Relaxed point defects in Tb2FeSe4 (Pnma)

Each is one defect in a periodic cell, named by the atoms that it adds and removes. Nearby atoms may have rearranged, and its site needn't be the most stable one. Unless it was free, the lattice is the bulk crystal's, which may come from another functional.

One Tb vacancy (Fe12Se48Tb23, net moment 3 μB), relaxed in r2SCAN:
83
Lattice="0 8.2336 6.5977 0 -8.2336 13.1953 14.1616 16.4672 19.793" pbc="T T T"
Se 2.314 4.346 4.879
Tb 0.031 0.016 6.506
Tb 0.008 4.1 6.571
Se 1.206 -2.042 8.133
Se 1.238 6.138 8.146
Se 1.016 2.048 8.257
Tb 3.334 2.03 9.939
Tb 6.93 8.239 9.891
Fe 1.221 -2.101 10.56
Fe 1.263 6.195 10.59
Se 2.396 4.193 11.546
Se 2.36 8.08 11.541
Se 5.818 10.303 11.481
Se 2.396 -0.151 11.559
Se 6.029 6.182 11.62
Tb 0.011 4.171 13.091
Tb 3.63 6.222 13.193
Fe 5.842 10.297 13.802
Se 1.241 -2.04 14.735
Se 0.972 2.089 14.845
Se 4.75 8.382 14.836
Se 8.05 10.302 14.808
Se 4.726 12.193 14.842
Se 0.954 -6.164 14.905
Se 4.644 4.022 14.854
Tb 7.035 4.098 16.4
Tb 3.301 2.087 16.46
Tb 7.096 8.208 16.58
Tb 7.096 12.396 16.583
Fe 1.226 -2.028 17.143
Se 5.76 2.07 18.025
Se 5.797 10.298 18.042
Se 2.31 -0.1 18.143
Se 9.468 8.126 18.117
Se 9.483 12.465 18.11
Se 9.395 16.4 18.055
Se 2.368 4.22 18.192
Se 6.038 6.139 18.155
Fe 8.335 6.154 19.125
Fe 8.369 14.45 19.094
Tb 3.675 -2.063 19.821
Tb 10.441 10.285 19.783
Tb 10.471 18.539 19.804
Tb 3.758 6.14 19.854
Tb 14.139 16.5 19.891
Fe 5.711 2.056 20.433
Fe 5.767 10.273 20.475
Se 4.7 0.12 21.342
Se 4.716 3.983 21.388
Se 8.066 10.233 21.404
Se 11.771 12.277 21.373
Se 11.709 16.546 21.391
Se 4.698 8.323 21.52
Se 8.3 14.42 21.538
Se 8.323 6.183 21.563
Fe 12.892 18.529 22.377
Tb 10.768 14.389 23.043
Tb 6.981 4.108 23.077
Tb 7.094 8.183 23.18
Se 9.417 4.203 24.66
Se 9.474 8.132 24.725
Se 9.39 12.435 24.68
Se 13.09 14.424 24.664
Se 13.147 22.679 24.657
Se 6.039 6.139 24.803
Se 12.845 18.545 24.829
Fe 8.365 6.142 25.713
Tb 10.448 10.31 26.376
Se 7.991 10.277 27.935
Se 11.77 8.33 27.965
Se 11.787 12.271 27.968
Se 11.804 16.559 27.983
Se 8.286 6.191 28.156
Fe 12.852 10.299 29.002
Fe 12.868 18.533 28.98
Tb 10.754 6.21 29.609
Tb 10.793 14.405 29.648
Se 13.104 14.393 31.308
Se 12.864 10.258 31.435
Se 12.864 18.545 31.419
Tb 14.157 16.482 32.922
Tb 14.141 12.293 32.998
Se 11.736 12.285 34.581
